Relaxed point defects in Ag3Mg2BiO6 (R-3c)

Each is one defect in a periodic cell, named by the atoms that it adds and removes. Nearby atoms may have rearranged, and its site needn't be the most stable one. Unless it was free, the lattice is the bulk crystal's, which may come from another functional.

Bi in place of one Ag atom (Ag17Bi7Mg12O36, charge +2), loosely relaxed in r2SCAN:
72
Lattice="-8.202 -4.7354 0 -8.202 4.7354 0 -2.734 -1.5785 -12.549" pbc="T T T"
Bi -10.899 -6.285 -12.502
Mg -5.463 -3.147 -12.452
Bi -13.652 -1.574 -12.541
Bi -8.202 -1.57 -12.544
Mg -10.916 0.004 -12.524
O -9.986 -4.681 -11.494
O -12.728 -3.171 -11.506
O -7.273 -3.161 -11.49
O -15.502 -1.561 -11.516
O -10.039 -1.567 -11.494
O -4.557 -1.558 -11.493
O -12.729 0.021 -11.487
O -7.262 0.024 -11.522
O -9.99 1.568 -11.496
Ag -10.007 -4.712 -9.412
Ag -12.752 -3.163 -9.412
Ag -7.29 -3.159 -9.402
Ag -15.48 -1.574 -9.431
Ag -10.014 -1.576 -9.401
Ag -4.563 -1.567 -9.405
Ag -12.742 -0.012 -9.396
Ag -7.267 -0.019 -9.438
Ag -10.01 1.555 -9.415
O -10.007 -4.761 -7.331
O -12.774 -3.184 -7.318
O -7.31 -3.179 -7.317
O -15.463 -1.581 -7.341
O -9.994 -1.574 -7.308
O -4.544 -1.582 -7.322
O -7.261 -0.059 -7.349
O -12.733 -0.029 -7.31
O -10.035 1.545 -7.331
Mg -10.935 3.137 -6.369
Bi -10.932 -3.164 -6.282
Mg -13.658 -1.595 -6.267
Mg -8.187 -1.602 -6.265
Mg -16.385 -0.016 -6.304
Mg -10.924 -0.019 -6.263
Mg -5.459 -0.027 -6.274
Bi -8.169 1.54 -6.326
Bi -13.672 1.559 -6.271
O -9.091 -3.192 -5.186
O -11.847 -1.58 -5.193
O -6.379 -1.585 -5.193
O -14.585 -0.038 -5.195
O -9.102 -0.009 -5.195
O -3.635 -0.041 -5.191
O -11.809 1.579 -5.189
O -6.362 1.564 -5.205
O -9.102 3.157 -5.236
Ag -9.101 -3.175 -3.139
Ag -11.848 -1.564 -3.136
Ag -6.39 -1.594 -3.134
Ag -14.589 -0.015 -3.135
Ag -9.096 0.005 -3.139
Ag -3.834 0.134 -3.139
Ag -11.959 1.481 -3.134
Ag -6.415 1.585 -3.147
Bi -9.694 3.244 -3.144
O -9.107 -3.161 -1.092
O -11.844 -1.577 -1.079
O -6.38 -1.582 -1.074
O -14.563 0.01 -1.075
O -9.083 0.024 -1.084
O -3.612 0.002 -1.084
O -11.825 1.62 -1.083
O -6.382 1.601 -1.089
O -9.104 3.15 -1.047
Mg -10.922 -3.145 -0.011
Mg -5.452 -3.139 -0.009
Mg -13.653 -1.569 -0.019
Mg -8.188 -1.561 -0.008

Bi in place of one Ag atom (Ag17Bi7Mg12O36, charge +1, atomic moments summing to 0.8 μB), loosely relaxed in r2SCAN:
72
Lattice="-8.202 -4.7354 0 -8.202 4.7354 0 -2.734 -1.5785 -12.549" pbc="T T T"
Bi -10.903 -6.284 -12.487
Mg -8.186 -4.727 -12.547
Mg -10.924 -3.14 -12.537
Bi -13.659 -1.576 -12.53
Bi -8.196 -1.575 -12.543
Mg -10.918 -0.006 -12.515
Mg -13.668 1.573 -12.456
O -9.982 -4.685 -11.48
O -12.737 -3.167 -11.483
O -7.277 -3.162 -11.482
O -15.509 -1.576 -11.5
O -10.028 -1.571 -11.489
O -4.569 -1.565 -11.487
O -12.729 0.013 -11.47
O -7.265 0.019 -11.519
O -9.988 1.565 -11.489
Ag -10.007 -4.722 -9.409
Ag -12.752 -3.161 -9.4
Ag -7.288 -3.16 -9.402
Ag -15.482 -1.583 -9.427
Ag -10.016 -1.579 -9.408
Ag -4.562 -1.573 -9.41
Ag -12.742 -0.015 -9.394
Ag -7.267 -0.019 -9.442
Ag -10.011 1.548 -9.421
O -7.254 -0.059 -7.363
O -10.044 1.535 -7.35
O -10.016 -4.767 -7.338
O -12.774 -3.184 -7.317
O -7.308 -3.178 -7.326
O -15.46 -1.586 -7.35
O -10.006 -1.573 -7.33
O -4.552 -1.578 -7.336
O -12.743 -0.044 -7.322
Bi -8.178 1.532 -6.35
Mg -10.945 3.125 -6.372
Bi -10.929 -3.165 -6.287
Mg -13.664 -1.598 -6.269
Mg -8.192 -1.598 -6.285
Mg -16.387 -0.014 -6.314
Mg -10.932 -0.022 -6.273
Mg -5.458 -0.027 -6.279
Bi -13.667 1.555 -6.279
O -9.093 3.139 -5.302
O -9.095 -3.17 -5.22
O -11.852 -1.586 -5.201
O -6.384 -1.58 -5.209
O -14.595 -0.036 -5.205
O -9.104 -0.021 -5.231
O -3.636 -0.041 -5.205
O -11.829 1.57 -5.22
O -6.372 1.558 -5.218
Ag -9.08 -3.086 -3.128
Ag -11.847 -1.561 -3.132
Ag -6.384 -1.597 -3.137
Ag -14.607 -0.004 -3.133
Ag -9.088 0 -3.144
Ag -3.842 0.115 -3.142
Ag -11.923 1.49 -3.131
Ag -6.421 1.589 -3.148
Bi -9.578 3.389 -3.147
O -11.848 -1.588 -1.063
O -6.38 -1.585 -1.062
O -14.563 0.012 -1.06
O -9.086 0.013 -1.059
O -3.613 -0.002 -1.073
O -6.383 1.596 -1.078
O -9.102 -3.135 -1.038
O -11.836 1.599 -1.042
O -9.093 3.144 -0.995
Mg -10.922 -3.144 0.001
Mg -13.656 -1.571 -0.012

Bi in place of one Mg atom (Ag18Bi7Mg11O36, charge +1), relaxed in r2SCAN:
72
Lattice="-8.202 -4.7354 0 -8.202 4.7354 0 -2.734 -1.5785 -12.549" pbc="T T T"
Mg -5.469 -3.158 -12.536
Bi -13.668 -1.58 -12.531
Bi -8.204 -1.578 -12.545
O -10.009 -4.714 -11.529
O -12.744 -3.181 -11.492
O -7.285 -3.172 -11.484
O -15.518 -1.581 -11.489
O -10.051 -1.58 -11.501
O -4.574 -1.571 -11.52
O -12.739 0.015 -11.483
O -7.279 0.02 -11.498
O -10.011 1.563 -11.519
Ag -9.988 -4.665 -9.48
Ag -4.638 -1.571 -9.475
Ag -9.98 1.507 -9.47
Ag -12.754 -3.156 -9.424
Ag -7.306 -3.163 -9.42
Ag -15.493 -1.58 -9.422
Ag -10.021 -1.551 -9.434
Ag -12.762 0.002 -9.419
Ag -7.273 -0.012 -9.432
O -9.947 -4.584 -7.405
O -4.738 -1.575 -7.404
O -9.94 1.428 -7.394
O -12.768 -3.157 -7.343
O -7.367 -3.171 -7.339
O -15.493 -1.573 -7.341
O -9.996 -1.497 -7.348
O -7.238 -0.058 -7.346
O -12.754 0.004 -7.338
Mg -8.182 -4.722 -6.278
Bi -5.57 -3.213 -6.274
Bi -10.937 -3.034 -6.282
Mg -13.67 -1.575 -6.281
Mg -8.201 -1.576 -6.275
Bi -2.737 -1.577 -6.289
Mg -10.934 -0.025 -6.268
Mg -5.49 0.018 -6.279
Bi -8.099 1.519 -6.276
O -9.107 -3.152 -5.22
O -6.379 -1.573 -5.209
O -11.873 -1.504 -5.205
O -14.631 -0.059 -5.213
O -9.113 -0.005 -5.207
O -3.723 0.146 -5.163
O -11.933 1.433 -5.152
O -6.297 1.573 -5.211
O -8.952 3.152 -5.159
Ag -9.114 -3.147 -3.142
Ag -11.856 -1.552 -3.117
Ag -6.382 -1.579 -3.126
Ag -14.589 -0.013 -3.133
Ag -9.109 -0.004 -3.123
Ag -3.676 0.071 -3.086
Ag -11.89 1.522 -3.077
Ag -6.358 1.58 -3.126
Ag -9.046 3.144 -3.087
O -9.124 -3.139 -1.076
O -6.388 -1.591 -1.06
O -14.553 0 -1.067
O -9.099 0.001 -1.054
O -6.387 1.593 -1.061
O -11.859 -1.591 -1.049
O -3.623 -0.003 -1.037
O -11.854 1.601 -1.028
O -9.135 3.131 -1.039
Bi -8.199 -4.733 -0.018
Mg -10.935 -3.154 -0.009
Mg -5.464 -3.155 -0.004
Mg -13.667 -1.578 -0.007
Mg -8.203 -1.577 -0.017
Mg -8.203 1.576 -0.004

One Mg vacancy (Ag42Bi14Mg27O84, charge -2), relaxed in r2SCAN:
167
Lattice="-10.936 -9.4708 0 2.734 -14.2062 0 -2.734 -7.8923 12.549" pbc="T T T"
Bi -5.471 -18.94 0.016
Mg -8.201 -17.364 0.012
Mg -2.734 -17.363 0.012
Mg -5.468 -15.785 0.039
Bi -8.198 -14.205 0.015
Bi -2.734 -14.21 0.016
Mg -5.468 -12.629 0.012
Mg -2.733 -11.053 0.002
Mg -2.734 -7.893 -0.001
Mg -5.471 -6.313 0.002
Mg 0.003 -6.312 0.002
O -7.284 -22.086 1.022
O 0.897 -14.207 1.021
O -10.018 -11.062 1.022
O 0.921 -11.074 1.042
O -7.316 -9.467 1.041
O -1.807 -3.137 1.043
O -4.549 -20.547 1.058
O -7.316 -18.948 1.072
O -4.54 -17.353 1.084
O -7.29 -15.805 1.083
O -1.804 -15.805 1.072
O -10.051 -14.2 1.058
O -4.574 -14.197 1.083
O -7.283 -12.602 1.072
O -1.803 -12.609 1.058
O -4.548 -11.065 1.054
O -1.841 -9.47 1.05
O -4.547 -7.877 1.051
O 0.92 -7.878 1.055
O -1.814 -6.331 1.051
O -4.574 -4.735 1.054
Ag -7.285 -22.072 3.098
Ag -4.561 -20.524 3.144
Ag -1.816 -18.931 3.135
Ag -10.02 -17.372 3.136
Ag -10.028 -14.199 3.144
Ag 0.888 -14.213 3.097
Ag -1.816 -12.627 3.144
Ag -10.007 -11.064 3.098
Ag 0.911 -11.065 3.128
Ag -4.568 -11.047 3.135
Ag -7.305 -9.461 3.128
Ag -1.823 -9.471 3.131
Ag -4.558 -7.889 3.132
Ag -1.821 -6.312 3.132
Ag -1.808 -3.147 3.129
Ag -7.295 -18.953 3.167
Ag -4.551 -17.365 3.162
Ag -7.297 -15.786 3.161
Ag -1.81 -15.781 3.167
Ag -4.556 -14.199 3.161
Ag -7.3 -12.615 3.167
O -7.131 -21.952 5.116
O 0.705 -14.143 5.115
O -9.976 -11.26 5.115
O -10.053 -20.524 5.195
O -4.549 -20.5 5.218
O -7.291 -18.926 5.241
O -1.802 -18.916 5.207
O -10.011 -17.394 5.207
O -4.54 -17.379 5.235
O 0.931 -17.388 5.195
O -7.311 -15.79 5.234
O -1.835 -15.794 5.241
O -10.009 -14.222 5.218
O -4.55 -14.185 5.234
O -7.275 -12.635 5.242
O -1.842 -12.633 5.219
O -4.588 -11.045 5.207
O -7.278 -9.443 5.195
O -1.818 -9.45 5.204
O -4.539 -7.906 5.205
O -1.842 -6.322 5.204
Mg -5.473 -22.1 6.276
Bi -8.2 -20.606 6.276
Bi -2.72 -20.507 6.267
Mg -10.915 -18.967 6.264
Mg -5.483 -18.954 6.28
Mg 0.013 -18.912 6.264
Mg -8.198 -17.396 6.281
Mg -2.705 -17.344 6.281
Bi -10.93 -15.802 6.268
Bi -5.467 -15.784 6.287
Bi 0.075 -15.74 6.276
Mg -8.204 -14.186 6.28
Mg -2.714 -14.213 6.28
Mg -10.933 -12.621 6.276
Mg -5.497 -12.613 6.281
Mg 0.006 -12.632 6.275
Bi -8.276 -11.006 6.275
Bi -2.75 -11.044 6.268
Mg -5.499 -9.475 6.263
Mg -2.733 -7.892 6.257
O -3.621 -22.094 7.325
O -0.87 -20.509 7.315
O -9.112 -18.931 7.312
O -3.644 -18.911 7.33
O -11.857 -17.402 7.315
O -6.379 -17.381 7.345
O -0.919 -17.368 7.312
O -9.086 -15.799 7.33
O -3.627 -15.776 7.345
O -11.855 -14.226 7.324
O -6.394 -14.195 7.345
O -3.67 -12.642 7.33
O -6.37 -11.053 7.312
O -0.924 -11.031 7.325
O -3.673 -9.44 7.314
O -9.158 -25.459 7.432
O -6.177 -23.613 7.432
O -9.267 -21.955 7.433
O -6.345 -20.513 7.354
O -0.932 -14.18 7.353
O -9.123 -12.659 7.354
Ag -9.111 -28.406 9.4
Ag -3.651 -22.103 9.401
Ag -11.839 -20.527 9.4
Ag -6.372 -20.532 9.42
Ag -0.905 -20.507 9.388
Ag -9.109 -18.963 9.386
Ag -3.641 -18.941 9.402
Ag -11.837 -17.376 9.389
Ag -6.375 -17.372 9.416
Ag -0.895 -17.353 9.386
Ag -9.11 -15.79 9.403
Ag -3.638 -15.78 9.416
Ag -6.385 -14.206 9.415
Ag -0.904 -14.199 9.42
Ag -9.123 -12.628 9.42
Ag -3.648 -12.628 9.403
Ag -6.394 -11.044 9.386
Ag -3.66 -9.475 9.388
Ag -9.133 -25.273 9.453
Ag -6.353 -23.69 9.452
Ag -9.114 -22.074 9.453
O -9.123 -28.418 11.487
O -6.363 -26.832 11.506
O -9.119 -25.222 11.531
O -11.853 -23.693 11.505
O -6.405 -23.7 11.53
O -9.08 -22.11 11.531
O -3.635 -22.105 11.487
O -11.847 -20.508 11.487
O -6.389 -20.507 11.505
O -0.924 -20.495 11.467
O -9.121 -18.964 11.481
O -3.661 -18.959 11.484
O -11.818 -17.364 11.467
O -6.355 -17.366 11.495
O -0.888 -17.359 11.482
O -9.12 -15.761 11.485
O -3.654 -15.763 11.495
O -6.393 -14.225 11.494
O -3.622 -12.634 11.485
O -6.394 -11.032 11.482
O -3.66 -9.496 11.466
Mg -10.935 -28.411 12.537
Mg -2.735 -23.678 12.537
Mg -2.735 -20.524 12.532
Mg -10.935 -18.943 12.537
Bi -8.206 -17.365 12.54
Bi -2.731 -17.366 12.54
Mg -10.938 -15.783 12.532
Bi -5.467 -12.624 12.541
Mg -2.731 -11.049 12.532
Bi -2.734 -7.893 12.514
